Relaxed structures from a DFT study of an adatom of Hf on free-standing monolayer 1T-HfSe2

They can include metastable forms and reference structures, such as a clean host or a free molecule. Learned potentials proposed many of the starting structures, and made any amorphous part.

A slab (Hf37Se72, charge +2, net moment 2 μB), relaxed in r2SCAN+rVV10:
109
Lattice="22.5286 0 0 -11.2643 19.5103 0 0 0 19" pbc="T T F"
Se 5.621 1.08 7.738
Se 9.388 1.082 7.691
Se 13.153 1.081 7.743
Se 3.763 4.341 7.742
Se 7.508 4.332 7.691
Se 11.269 4.332 7.696
Se 1.868 7.58 7.737
Se 5.629 7.586 7.689
Se 9.388 7.586 7.677
Se 13.147 7.585 7.696
Se 16.904 7.578 7.744
Se -3.756 10.833 7.699
Se -0.002 10.833 7.696
Se 3.753 10.84 7.687
Se 7.509 10.842 7.69
Se 11.266 10.842 7.692
Se 15.021 10.839 7.692
Se -5.638 14.093 7.697
Se -1.879 14.091 7.675
Se 1.881 14.095 7.696
Se 5.634 14.102 7.737
Se 9.387 14.079 7.743
Se 13.139 14.101 7.739
Se -3.76 17.345 7.697
Se 0.005 17.346 7.698
Se 15.011 4.34 7.751
Se -1.879 7.566 7.787
Se -7.528 17.352 7.784
Se 3.772 17.354 7.787
Se 1.873 1.085 7.881
Se 16.9 1.084 7.889
Se -0.003 4.333 7.882
Se 18.775 4.332 7.889
Se 7.51 17.345 7.883
Se 11.261 17.344 7.881
Se 20.649 1.085 8.576
Hf 7.522 6.511 9.244
Hf 11.251 6.511 9.248
Hf 5.643 9.748 9.247
Hf 9.387 9.739 9.245
Hf -3.747 13.012 9.238
Hf -0.009 13.011 9.236
Hf -1.878 16.249 9.238
Hf 5.686 3.266 9.295
Hf 9.387 3.265 9.251
Hf 13.088 3.265 9.302
Hf 3.794 6.543 9.294
Hf 14.979 6.542 9.303
Hf 13.13 9.748 9.253
Hf -5.646 9.784 9.264
Hf -1.878 9.79 9.263
Hf 1.891 9.784 9.258
Hf -7.491 12.979 9.261
Hf 3.735 12.98 9.258
Hf 7.494 12.952 9.294
Hf 11.278 12.952 9.296
Hf -5.603 16.242 9.262
Hf 1.846 16.241 9.263
Hf -3.723 19.507 9.26
Hf -0.033 19.507 9.263
Hf 2.004 3.327 9.363
Hf 16.77 3.324 9.373
Hf -3.803 6.604 9.364
Hf 0.047 6.606 9.359
Hf 9.385 16.11 9.364
Hf -9.324 16.165 9.359
Hf 5.567 16.165 9.36
Hf -7.399 19.502 9.359
Hf 3.643 19.5 9.364
Hf -1.876 3.576 9.483
Hf -10.985 19.346 9.474
Hf 7.229 19.345 9.483
Se 7.54 2.162 10.828
Se 11.231 2.161 10.831
Se 5.664 5.438 10.831
Se 9.385 5.424 10.807
Se 13.108 5.438 10.838
Se 3.766 8.702 10.825
Se 7.512 8.669 10.805
Se 11.259 8.669 10.808
Se 15.008 8.703 10.832
Se -5.618 11.932 10.824
Se -1.877 11.946 10.814
Se 1.863 11.931 10.82
Se 5.61 11.897 10.825
Se 9.386 11.885 10.832
Se 13.162 11.898 10.829
Se -3.736 15.164 10.814
Se -0.02 15.163 10.814
Se -1.879 18.409 10.822
Se 3.845 2.183 10.896
Se 14.927 2.181 10.904
Se 1.937 5.492 10.896
Se 16.838 5.492 10.904
Se -3.763 8.745 10.871
Se 0.01 8.745 10.868
Se -7.452 15.131 10.868
Se 3.695 15.128 10.868
Se 7.476 15.086 10.897
Se 11.297 15.087 10.897
Se -5.566 18.398 10.867
Se 1.808 18.396 10.871
Se -1.875 5.595 11.037
Se -9.238 18.34 11.032
Se 5.481 18.336 11.037
Se 0.274 2.331 11.16
Se 18.503 2.325 11.165
Se 9.385 18.106 11.16
Hf 20.655 1.081 11.325

A slab (Hf37Se72, charge +2), relaxed in r2SCAN+rVV10:
109
Lattice="22.5286 0 0 -11.2643 19.5103 0 0 0 19" pbc="T T F"
Se 1.901 1.098 7.375
Se 5.681 1.128 7.374
Se 9.395 1.103 7.405
Se 13.137 1.103 7.406
Se 16.85 1.129 7.375
Se 20.631 1.096 7.376
Se 0.001 4.306 7.416
Se 11.266 4.35 7.432
Se 3.818 4.359 7.375
Se 7.53 4.35 7.424
Se 15.002 4.35 7.425
Se 18.713 4.359 7.376
Se -1.883 7.584 7.389
Se 1.886 7.584 7.389
Se 5.653 7.588 7.413
Se 9.397 7.587 7.439
Se 13.135 7.587 7.44
Se 16.878 7.588 7.414
Se -3.762 10.836 7.392
Se 0.001 10.838 7.378
Se 3.764 10.836 7.391
Se 7.524 10.826 7.42
Se 11.266 10.82 7.438
Se 15.007 10.826 7.421
Se 9.403 14.025 7.387
Se 13.129 14.025 7.388
Se -5.641 14.087 7.395
Se -1.878 14.09 7.377
Se 1.881 14.091 7.376
Se 5.644 14.087 7.394
Se -3.757 17.35 7.387
Se 0.001 17.349 7.384
Se 11.265 17.315 7.382
Se -7.536 17.356 7.421
Se 3.76 17.351 7.387
Se 7.539 17.357 7.422
Hf 0.004 0.002 8.813
Hf 3.873 0.071 8.86
Hf 18.659 0.074 8.86
Hf 1.999 3.318 8.859
Hf 20.532 3.318 8.859
Hf 0.003 6.519 8.94
Hf -1.868 9.767 8.937
Hf 1.873 9.768 8.936
Hf -3.74 13.008 8.939
Hf 0.001 13.008 8.937
Hf 3.744 13.009 8.938
Hf 9.393 16.121 8.868
Hf 13.14 16.121 8.869
Hf -1.869 16.249 8.932
Hf 1.873 16.248 8.932
Hf -5.617 16.252 8.944
Hf 5.623 16.253 8.944
Hf 0.002 19.504 8.947
Hf 5.705 3.293 9
Hf 9.41 3.259 8.992
Hf 13.121 3.259 8.993
Hf 16.825 3.294 9.002
Hf 7.528 6.519 8.998
Hf 11.267 6.505 9.014
Hf 15.006 6.52 9
Hf -3.764 6.553 8.965
Hf 3.769 6.553 8.964
Hf 9.383 9.734 9.007
Hf 13.15 9.735 9.007
Hf -5.623 9.76 8.961
Hf 5.628 9.759 8.959
Hf 11.266 12.923 9.017
Hf -7.471 12.974 8.975
Hf 7.474 12.973 8.974
Hf -3.705 19.497 8.959
Hf 3.708 19.497 8.961
Se 3.754 2.168 10.491
Se 7.519 2.157 10.535
Se 11.265 2.15 10.539
Se 15.012 2.157 10.537
Se 18.778 2.168 10.491
Se -1.885 5.409 10.487
Se 1.888 5.409 10.487
Se 5.627 5.431 10.539
Se 16.904 5.432 10.541
Se -3.741 8.683 10.522
Se 0.002 8.668 10.499
Se 3.744 8.683 10.521
Se 7.494 8.678 10.55
Se -5.612 11.927 10.526
Se -1.872 11.926 10.499
Se 1.875 11.926 10.498
Se 5.615 11.927 10.525
Se -7.521 15.174 10.495
Se -3.754 15.179 10.5
Se 0.001 15.174 10.495
Se 3.756 15.178 10.5
Se 7.524 15.175 10.495
Se 11.266 15.181 10.502
Se -5.634 18.444 10.487
Se -1.87 18.413 10.514
Se 1.872 18.413 10.514
Se 5.637 18.444 10.487
Se 0.001 2.275 10.568
Se 9.386 5.416 10.558
Se 13.145 5.416 10.558
Se 11.265 8.671 10.566
Se 15.037 8.678 10.551
Se 9.373 11.922 10.551
Se 13.158 11.922 10.552
Se -9.294 18.378 10.571
Se 9.297 18.378 10.575
Hf 0.002 0.004 11.626

A slab (Hf37Se72, charge +2, net moment 2 μB), relaxed in r2SCAN+rVV10:
109
Lattice="22.5286 0 0 -11.2643 19.5103 0 0 0 19" pbc="T T F"
Se 14.962 4.35 7.424
Se 13.123 7.583 7.44
Se 16.892 7.579 7.435
Se -3.752 10.837 7.42
Se 0.007 10.841 7.44
Se 11.249 10.827 7.44
Se 15.01 10.835 7.418
Se 9.368 14.036 7.424
Se -5.633 14.095 7.419
Se -1.868 14.097 7.431
Se 13.13 14.092 7.433
Se -3.75 17.35 7.437
Se -7.522 17.351 7.448
Se 1.873 1.116 7.491
Se 5.634 1.1 7.469
Se 9.391 1.091 7.464
Se 13.151 1.085 7.48
Se 16.918 1.078 7.514
Se 20.629 1.075 7.543
Se 0.021 4.32 7.495
Se 7.507 4.342 7.479
Se 11.251 4.335 7.463
Se 18.754 4.313 7.467
Se 3.797 4.363 7.45
Se -1.878 7.573 7.452
Se 1.89 7.583 7.473
Se 5.634 7.586 7.481
Se 9.374 7.582 7.47
Se 3.761 10.841 7.467
Se 7.5 10.831 7.466
Se 1.888 14.104 7.458
Se 5.636 14.101 7.483
Se 0.015 17.347 7.457
Se 11.231 17.338 7.465
Se 3.775 17.356 7.49
Se 7.513 17.367 7.516
Hf -1.885 3.344 8.934
Hf 16.747 3.319 8.943
Hf 9.367 16.095 8.943
Hf -11.185 19.459 8.925
Hf 2.034 3.345 8.976
Hf 9.389 3.254 9.031
Hf 13.084 3.252 9.039
Hf 11.252 6.512 9.028
Hf 14.988 6.549 9.013
Hf -3.783 6.551 9.017
Hf 0.005 6.558 9.025
Hf 9.387 9.743 9.03
Hf -5.636 9.774 8.972
Hf -1.88 9.776 8.983
Hf 1.874 9.779 9.007
Hf 5.633 9.758 9.034
Hf 13.136 9.753 8.99
Hf -7.496 12.995 8.97
Hf -3.748 13.012 8.975
Hf -0.002 13.017 8.999
Hf 3.74 13.011 9.019
Hf 7.478 12.958 9.042
Hf 11.287 12.958 9.013
Hf -9.359 16.212 9.014
Hf -5.616 16.248 8.979
Hf -1.871 16.254 8.997
Hf 1.877 16.261 9.027
Hf -7.459 19.49 9.021
Hf -3.736 19.499 9.003
Hf -0.005 19.499 9.017
Hf 14.996 0.001 9.053
Hf 5.695 3.251 9.06
Hf 7.52 6.511 9.052
Hf 3.784 6.56 9.062
Hf 5.619 16.242 9.053
Hf 7.478 19.495 9.069
Se 16.869 5.437 10.55
Se -5.63 11.926 10.535
Se -1.887 11.925 10.547
Se 11.265 15.146 10.548
Se -3.76 15.169 10.545
Se 7.518 2.149 10.599
Se 3.753 2.17 10.579
Se 11.255 2.159 10.595
Se 15.011 2.198 10.588
Se -1.884 5.417 10.567
Se 1.877 5.417 10.582
Se 5.637 5.423 10.603
Se 9.392 5.417 10.594
Se 13.139 5.432 10.573
Se -3.761 8.686 10.555
Se -0.014 8.685 10.572
Se 3.741 8.69 10.602
Se 7.509 8.679 10.596
Se 11.274 8.678 10.575
Se 15.023 8.692 10.554
Se 1.865 11.928 10.573
Se 5.619 11.923 10.598
Se 9.395 11.917 10.574
Se 13.161 11.919 10.554
Se -7.501 15.165 10.552
Se -0.008 15.173 10.568
Se 3.749 15.172 10.597
Se 7.531 15.157 10.589
Se -9.393 18.425 10.562
Se -5.628 18.41 10.569
Se -1.881 18.417 10.57
Se 1.87 18.427 10.596
Se 5.637 18.431 10.633
Se 0.055 2.197 10.679
Se 18.644 2.31 10.688
Se 9.448 18.252 10.687
Hf 20.579 1.047 11.582

A slab (Hf37Se72, charge +2, net moment 2 μB), relaxed in r2SCAN+rVV10:
109
Lattice="22.5286 0 0 -11.2643 19.5103 0 0 0 19" pbc="T T F"
Se 3.809 4.348 7.449
Se 14.961 4.345 7.436
Se -1.875 7.574 7.44
Se 16.885 7.578 7.439
Se -3.756 10.84 7.419
Se 0.009 10.841 7.426
Se 3.767 10.837 7.446
Se 11.259 10.823 7.445
Se 15.01 10.836 7.429
Se 9.383 14.036 7.423
Se -5.636 14.1 7.433
Se -1.872 14.1 7.432
Se 1.888 14.102 7.447
Se 13.134 14.096 7.447
Se 1.872 1.094 7.511
Se 5.633 1.092 7.492
Se 9.39 1.089 7.485
Se 13.148 1.087 7.494
Se 16.913 1.079 7.517
Se 20.645 1.064 7.548
Se 0.036 4.312 7.477
Se 7.515 4.331 7.491
Se 11.256 4.329 7.485
Se 18.744 4.31 7.466
Se 1.895 7.579 7.453
Se 5.644 7.576 7.471
Se 9.384 7.573 7.476
Se 13.127 7.576 7.456
Se 7.51 10.823 7.453
Se 5.64 14.098 7.464
Se -3.755 17.349 7.456
Se 0.011 17.348 7.463
Se 11.246 17.348 7.481
Se -7.525 17.352 7.471
Se 3.776 17.352 7.485
Se 7.521 17.357 7.499
Hf -1.877 3.363 8.898
Hf 9.381 16.107 8.944
Hf 2.04 3.329 8.971
Hf 16.738 3.319 8.953
Hf 11.255 6.512 9.046
Hf -3.778 6.562 9.008
Hf 0.018 6.564 9.013
Hf 3.787 6.554 9.048
Hf 14.989 6.551 9.03
Hf 9.388 9.743 9.027
Hf -5.636 9.777 8.976
Hf -1.876 9.778 8.969
Hf 1.883 9.778 8.989
Hf 5.639 9.756 9.018
Hf 13.136 9.754 9.002
Hf -7.499 12.999 8.985
Hf -3.749 13.012 8.979
Hf 0 13.013 8.988
Hf 3.747 13.004 9.003
Hf 7.486 12.961 9.025
Hf 11.287 12.961 9.016
Hf -5.623 16.247 9.003
Hf -1.873 16.25 9.007
Hf 5.625 16.229 9.044
Hf 13.158 16.219 9.031
Hf 1.877 16.251 9.02
Hf -11.209 19.47 8.99
Hf -7.472 19.489 9.042
Hf -3.741 19.492 9.025
Hf -0.007 19.492 9.029
Hf 7.473 19.479 9.043
Hf 5.697 3.248 9.072
Hf 13.081 3.248 9.063
Hf 9.389 3.251 9.054
Hf 7.521 6.511 9.055
Hf 3.728 19.497 9.051
Se -1.878 5.416 10.547
Se -5.625 11.922 10.543
Se -1.879 11.919 10.54
Se 7.517 2.148 10.618
Se 3.748 2.176 10.596
Se 11.26 2.152 10.616
Se 15.027 2.188 10.596
Se 1.882 5.425 10.566
Se 5.634 5.427 10.603
Se 9.391 5.419 10.607
Se 13.144 5.43 10.591
Se 16.885 5.431 10.552
Se -3.751 8.685 10.551
Se -0.008 8.685 10.558
Se 3.744 8.69 10.584
Se 7.508 8.681 10.591
Se 11.274 8.68 10.584
Se 15.03 8.691 10.566
Se 1.87 11.922 10.557
Se 5.62 11.917 10.579
Se 9.392 11.915 10.57
Se 13.16 11.916 10.564
Se 7.525 15.143 10.578
Se 11.26 15.139 10.563
Se -7.503 15.16 10.57
Se -3.755 15.162 10.557
Se -0.001 15.163 10.565
Se 3.753 15.163 10.585
Se -9.395 18.422 10.597
Se -5.629 18.409 10.59
Se -1.877 18.409 10.585
Se 1.877 18.415 10.599
Se 5.643 18.423 10.622
Se 0.059 2.241 10.683
Se 18.69 2.284 10.682
Se 9.412 18.222 10.692
Hf 20.623 1.027 11.581

A slab (Hf37Se72, net moment 2 μB), relaxed in r2SCAN+rVV10:
109
Lattice="22.5286 0 0 -11.2643 19.5103 0 0 0 19" pbc="T T F"
Se 5.648 1.093 7.49
Se 9.388 1.081 7.49
Se 13.146 1.081 7.488
Se 16.886 1.092 7.488
Se 0.003 4.31 7.544
Se 3.738 4.323 7.522
Se 7.508 4.337 7.489
Se 11.266 4.336 7.483
Se 15.026 4.337 7.487
Se 18.796 4.322 7.52
Se -1.866 7.583 7.518
Se 1.871 7.583 7.519
Se 5.624 7.594 7.502
Se 9.386 7.592 7.488
Se 13.146 7.592 7.487
Se 16.909 7.594 7.501
Se 0.002 10.84 7.517
Se 3.757 10.85 7.518
Se 11.266 10.826 7.487
Se -3.753 10.852 7.518
Se 7.513 10.863 7.52
Se 15.019 10.865 7.52
Se -5.654 14.107 7.545
Se -1.885 14.087 7.52
Se 1.888 14.087 7.518
Se 5.657 14.105 7.542
Se -3.774 17.334 7.523
Se 0.002 17.332 7.503
Se 3.778 17.334 7.521
Se 11.268 17.344 7.461
Se 1.858 1.049 7.576
Se 20.679 1.047 7.575
Se 9.408 14.13 7.572
Se 13.123 14.133 7.576
Se -7.551 17.343 7.577
Se 7.556 17.34 7.573
Hf 3.82 0.037 9.028
Hf 11.266 -0.001 9.041
Hf 18.714 0.037 9.025
Hf 9.392 3.254 9.044
Hf 13.143 3.254 9.042
Hf 7.511 6.505 9.041
Hf 11.267 6.503 9.042
Hf 15.023 6.506 9.039
Hf 11.267 12.937 9.026
Hf 1.874 3.227 9.107
Hf 20.661 3.226 9.105
Hf 5.639 3.271 9.065
Hf 16.895 3.272 9.062
Hf -3.748 6.501 9.062
Hf 0.002 6.491 9.087
Hf 3.752 6.5 9.064
Hf 9.376 9.743 9.062
Hf 13.158 9.744 9.061
Hf -5.632 9.764 9.062
Hf -1.877 9.755 9.073
Hf 1.88 9.756 9.073
Hf 5.634 9.761 9.063
Hf -3.765 13.014 9.088
Hf 0.001 13.009 9.073
Hf 3.767 13.014 9.086
Hf 7.529 13.024 9.104
Hf 15.001 13.029 9.106
Hf -5.657 16.267 9.108
Hf -1.882 16.257 9.064
Hf 1.884 16.257 9.063
Hf 5.658 16.266 9.104
Hf 9.471 16.305 9.137
Hf 13.056 16.312 9.143
Hf 11.27 19.413 9.14
Hf -3.734 19.506 9.065
Hf 3.738 19.506 9.063
Se 3.79 2.185 10.639
Se 7.523 2.176 10.609
Se 11.267 2.17 10.599
Se 15.011 2.175 10.606
Se 18.744 2.182 10.636
Se -1.881 5.419 10.639
Se 1.885 5.42 10.64
Se 5.642 5.43 10.617
Se 9.391 5.421 10.598
Se 13.144 5.421 10.597
Se 16.891 5.429 10.615
Se -3.757 8.67 10.621
Se 0.002 8.672 10.63
Se 3.761 8.671 10.622
Se 7.509 8.662 10.616
Se 11.267 8.66 10.606
Se 15.024 8.662 10.615
Se -5.635 11.92 10.639
Se -1.876 11.924 10.63
Se 1.879 11.924 10.63
Se 5.638 11.92 10.638
Se 9.392 11.888 10.636
Se 13.139 11.888 10.636
Se -3.751 15.181 10.641
Se 0.003 15.18 10.622
Se 3.756 15.181 10.639
Se -5.6 18.449 10.64
Se -1.864 18.43 10.618
Se 1.87 18.43 10.616
Se 5.607 18.448 10.636
Se 0.003 2.14 10.676
Se -7.533 15.191 10.677
Se 7.537 15.189 10.674
Se 11.263 14.953 10.805
Se -9.189 18.542 10.809
Se 9.201 18.534 10.803
Hf 11.273 17.343 11.539

A slab (Hf37Se72), relaxed in r2SCAN+rVV10:
109
Lattice="22.5286 0 0 -11.2643 19.5103 0 0 0 19" pbc="T T F"
Se 3.784 4.35 7.448
Se 1.837 1.069 7.54
Se 5.61 1.068 7.502
Se 9.384 1.079 7.487
Se 13.154 1.091 7.505
Se 20.683 1.099 7.469
Se -0.032 4.307 7.534
Se 7.525 4.339 7.467
Se 11.282 4.347 7.503
Se 15.02 4.366 7.516
Se 1.853 7.576 7.494
Se 5.645 7.596 7.463
Se 9.41 7.598 7.501
Se 13.161 7.597 7.541
Se -3.753 10.831 7.548
Se -0.016 10.827 7.512
Se 3.749 10.839 7.478
Se 7.53 10.845 7.495
Se 11.285 10.848 7.538
Se -1.891 14.085 7.518
Se 1.872 14.088 7.491
Se 5.644 14.099 7.498
Se 9.416 14.072 7.509
Se -3.776 17.337 7.52
Se -0.007 17.342 7.495
Se 7.553 17.345 7.544
Se 3.769 17.352 7.507
Se 16.918 1.123 7.551
Se 18.798 4.312 7.597
Se -1.878 7.562 7.551
Se 16.911 7.578 7.572
Se 15.028 10.845 7.564
Se -5.639 14.1 7.551
Se 13.142 14.111 7.573
Se -7.533 17.356 7.557
Se 11.258 17.38 7.597
Hf 11.249 0.004 9.045
Hf 5.636 3.25 9.026
Hf 1.924 3.278 8.98
Hf 9.379 3.254 9.034
Hf 3.756 6.508 9.021
Hf 7.507 6.501 9.029
Hf 1.876 9.737 9.049
Hf 5.63 9.746 9.026
Hf 3.75 12.992 9.038
Hf 9.424 16.161 9.047
Hf 1.867 16.253 9.041
Hf 7.505 19.507 8.971
Hf 3.714 0.037 9.1
Hf 7.491 0.008 9.059
Hf 13.12 3.25 9.082
Hf 16.833 3.329 9.059
Hf -3.721 6.478 9.121
Hf 0.012 6.455 9.094
Hf 11.258 6.501 9.075
Hf 15.013 6.534 9.119
Hf -1.866 9.736 9.1
Hf 9.382 9.75 9.072
Hf -5.614 9.754 9.108
Hf 13.147 9.757 9.106
Hf -7.501 13.025 9.11
Hf -3.754 13.009 9.096
Hf -0.003 12.999 9.06
Hf 7.496 12.987 9.073
Hf 11.289 12.984 9.115
Hf 5.618 16.241 9.083
Hf -9.397 16.302 9.125
Hf -5.647 16.281 9.108
Hf -1.887 16.262 9.064
Hf 3.732 19.505 9.085
Hf 22.438 0.069 9.179
Hf 20.664 3.146 9.161
Se 3.799 2.208 10.62
Se 7.517 2.178 10.599
Se 11.248 2.162 10.614
Se 14.991 2.167 10.627
Se 1.934 5.443 10.614
Se 5.639 5.426 10.58
Se 9.375 5.415 10.605
Se 13.13 5.416 10.642
Se 0.022 8.662 10.634
Se 3.767 8.675 10.591
Se 7.499 8.665 10.601
Se 11.257 8.668 10.639
Se -1.863 11.924 10.639
Se 1.885 11.92 10.603
Se 5.618 11.911 10.605
Se 9.376 11.913 10.636
Se 7.495 15.144 10.619
Se -3.746 15.185 10.643
Se 0.005 15.176 10.609
Se 3.745 15.169 10.61
Se -1.876 18.433 10.61
Se 1.869 18.418 10.614
Se 5.65 18.436 10.606
Se -5.631 18.45 10.642
Se -1.86 5.383 10.689
Se 16.893 5.406 10.682
Se -3.742 8.664 10.668
Se 15.024 8.675 10.677
Se -5.624 11.927 10.663
Se 13.146 11.925 10.676
Se -7.513 15.189 10.672
Se 11.246 15.175 10.68
Se -9.413 18.462 10.697
Se 18.62 2.164 10.787
Se 0.257 2.329 10.775
Se 9.295 18.275 10.782
Hf 20.748 1.123 11.552

A slab (Hf37Se72, net moment 2 μB), relaxed in r2SCAN+rVV10:
109
Lattice="22.5286 0 0 -11.2643 19.5103 0 0 0 19" pbc="T T F"
Se 5.609 1.074 7.523
Se 9.385 1.071 7.502
Se 13.161 1.073 7.519
Se 20.649 1.085 7.461
Se 3.767 4.346 7.492
Se 7.505 4.332 7.488
Se 11.264 4.332 7.486
Se 15.006 4.344 7.489
Se -1.878 7.564 7.548
Se 1.856 7.577 7.526
Se 5.624 7.59 7.491
Se 9.385 7.589 7.483
Se 13.146 7.59 7.488
Se 16.916 7.577 7.524
Se -3.746 10.836 7.525
Se -0.011 10.836 7.525
Se 3.741 10.847 7.507
Se 7.504 10.844 7.491
Se 11.266 10.845 7.491
Se 15.03 10.847 7.506
Se -5.632 14.102 7.524
Se -1.878 14.091 7.523
Se 1.875 14.102 7.523
Se 5.631 14.115 7.524
Se 9.385 14.076 7.493
Se 13.139 14.115 7.526
Se -3.765 17.337 7.522
Se 0.008 17.336 7.521
Se -7.533 17.356 7.547
Se 3.776 17.355 7.544
Se 1.831 1.083 7.579
Se 16.94 1.084 7.575
Se -0.026 4.299 7.58
Se 18.795 4.301 7.577
Se 7.53 17.383 7.578
Se 11.242 17.381 7.579
Hf 1.943 3.292 9.03
Hf 9.388 3.25 9.038
Hf 16.834 3.287 9.031
Hf 7.511 6.505 9.044
Hf 11.261 6.505 9.041
Hf 5.629 9.758 9.043
Hf 9.386 9.754 9.044
Hf 13.143 9.756 9.042
Hf 9.385 16.184 9.032
Hf 3.728 0.008 9.108
Hf 15.045 0.008 9.104
Hf 22.443 0.048 9.141
Hf 18.86 0.054 9.141
Hf 5.653 3.246 9.066
Hf 13.123 3.246 9.061
Hf 20.647 3.156 9.142
Hf -0.009 6.479 9.109
Hf 3.758 6.526 9.068
Hf 15.014 6.522 9.064
Hf 18.777 6.479 9.108
Hf -1.879 9.744 9.094
Hf -5.628 9.753 9.068
Hf 1.87 9.754 9.068
Hf -7.51 13.014 9.068
Hf -3.756 13.008 9.08
Hf 0 13.007 9.08
Hf 3.754 13.016 9.067
Hf 7.493 12.994 9.066
Hf 11.278 12.992 9.068
Hf -5.645 16.266 9.092
Hf -1.879 16.261 9.078
Hf 1.887 16.266 9.091
Hf 5.651 16.281 9.106
Hf 13.121 16.276 9.109
Hf -3.761 19.508 9.064
Hf 0.006 19.508 9.062
Se 3.783 2.19 10.639
Se 7.521 2.171 10.617
Se 11.252 2.172 10.615
Se 14.986 2.189 10.637
Se 1.909 5.436 10.641
Se 5.644 5.427 10.609
Se 9.387 5.421 10.597
Se 13.128 5.426 10.606
Se 16.861 5.437 10.64
Se -3.762 8.671 10.645
Se 0.004 8.671 10.645
Se 3.761 8.681 10.621
Se 7.51 8.671 10.599
Se 11.262 8.67 10.599
Se 15.009 8.68 10.619
Se -5.637 11.921 10.628
Se -1.879 11.924 10.638
Se 1.88 11.922 10.628
Se 5.627 11.913 10.62
Se 9.385 11.91 10.61
Se 13.144 11.911 10.62
Se 7.51 15.139 10.641
Se 11.26 15.139 10.641
Se -7.514 15.171 10.644
Se -3.755 15.176 10.636
Se -0.001 15.177 10.636
Se 3.757 15.172 10.643
Se -5.631 18.433 10.642
Se -1.878 18.433 10.624
Se 1.874 18.434 10.64
Se -1.88 5.393 10.678
Se -9.413 18.442 10.677
Se 5.654 18.443 10.675
Se 0.188 2.278 10.808
Se 18.578 2.28 10.81
Se 9.384 18.206 10.81
Hf 20.647 1.086 11.539

A slab (Hf37Se72, charge +1, net moment 1 μB), relaxed in r2SCAN+rVV10:
109
Lattice="22.5286 0 0 -11.2643 19.5103 0 0 0 19" pbc="T T F"
Se 20.628 1.079 7.445
Se 5.621 1.096 7.528
Se 9.392 1.084 7.517
Se 13.165 1.077 7.537
Se 7.496 4.338 7.528
Se 11.249 4.333 7.505
Se 14.974 4.347 7.476
Se 18.773 4.298 7.549
Se 3.772 4.355 7.524
Se -1.876 7.561 7.522
Se 1.875 7.573 7.546
Se 5.621 7.583 7.537
Se 9.367 7.582 7.512
Se 13.123 7.585 7.479
Se 16.905 7.574 7.489
Se -3.743 10.834 7.484
Se 0.004 10.838 7.512
Se 3.754 10.845 7.533
Se 7.494 10.834 7.517
Se 11.248 10.829 7.483
Se 15.018 10.838 7.467
Se 9.367 14.047 7.48
Se -5.628 14.098 7.477
Se -1.863 14.097 7.497
Se 1.89 14.11 7.529
Se 5.636 14.117 7.55
Se 13.132 14.102 7.484
Se -3.749 17.349 7.498
Se 0.024 17.345 7.523
Se -7.527 17.358 7.506
Se 11.224 17.356 7.541
Se 1.846 1.12 7.571
Se 16.943 1.087 7.589
Se -0.001 4.294 7.589
Se 3.788 17.364 7.561
Se 7.533 17.389 7.597
Hf 22.514 0 8.999
Hf 16.783 3.302 9.007
Hf 14.999 6.536 9.048
Hf -5.631 9.758 9.027
Hf 13.14 9.753 9.025
Hf -7.501 13 9.022
Hf -3.748 13.009 9.036
Hf 9.36 16.123 9.007
Hf -5.624 16.255 9.04
Hf 15.05 0.013 9.121
Hf 5.674 3.246 9.111
Hf 9.388 3.25 9.071
Hf 13.103 3.249 9.076
Hf 20.635 3.2 9.054
Hf 1.991 3.331 9.06
Hf -0.022 6.51 9.101
Hf 3.768 6.548 9.12
Hf 7.514 6.506 9.096
Hf 11.256 6.508 9.062
Hf 18.762 6.505 9.084
Hf 9.386 9.746 9.07
Hf -1.881 9.759 9.059
Hf 1.867 9.765 9.074
Hf 5.627 9.759 9.085
Hf 0.004 13.014 9.068
Hf 3.75 13.023 9.084
Hf 7.48 12.971 9.09
Hf 11.285 12.971 9.054
Hf -9.376 16.237 9.073
Hf -1.868 16.26 9.06
Hf 1.891 16.271 9.104
Hf 5.648 16.289 9.124
Hf -7.496 19.494 9.087
Hf -3.745 19.503 9.06
Hf 0.012 19.506 9.076
Hf 18.875 0.067 9.169
Se 3.76 2.164 10.646
Se 7.519 2.153 10.646
Se 11.255 2.168 10.639
Se 14.996 2.204 10.648
Se -1.891 5.389 10.641
Se 9.392 5.418 10.632
Se 13.136 5.435 10.611
Se 16.855 5.457 10.61
Se -3.766 8.68 10.613
Se -0.014 8.676 10.638
Se 7.511 8.677 10.638
Se 11.274 8.677 10.609
Se 15.015 8.691 10.595
Se -5.635 11.925 10.586
Se -1.887 11.925 10.61
Se 1.87 11.927 10.634
Se 9.397 11.915 10.618
Se 13.158 11.915 10.595
Se 11.277 15.133 10.601
Se -7.503 15.166 10.603
Se -3.76 15.171 10.602
Se -0.005 15.176 10.632
Se -9.416 18.434 10.614
Se -5.632 18.413 10.622
Se -1.881 18.423 10.623
Se 1.875 5.418 10.662
Se 5.637 5.421 10.655
Se 3.745 8.687 10.661
Se 5.626 11.922 10.653
Se 3.763 15.179 10.66
Se 7.534 15.154 10.654
Se 1.879 18.438 10.656
Se 5.674 18.457 10.697
Se 0.082 2.194 10.797
Se 18.578 2.367 10.803
Se 9.48 18.202 10.788
Hf 20.537 1.04 11.555
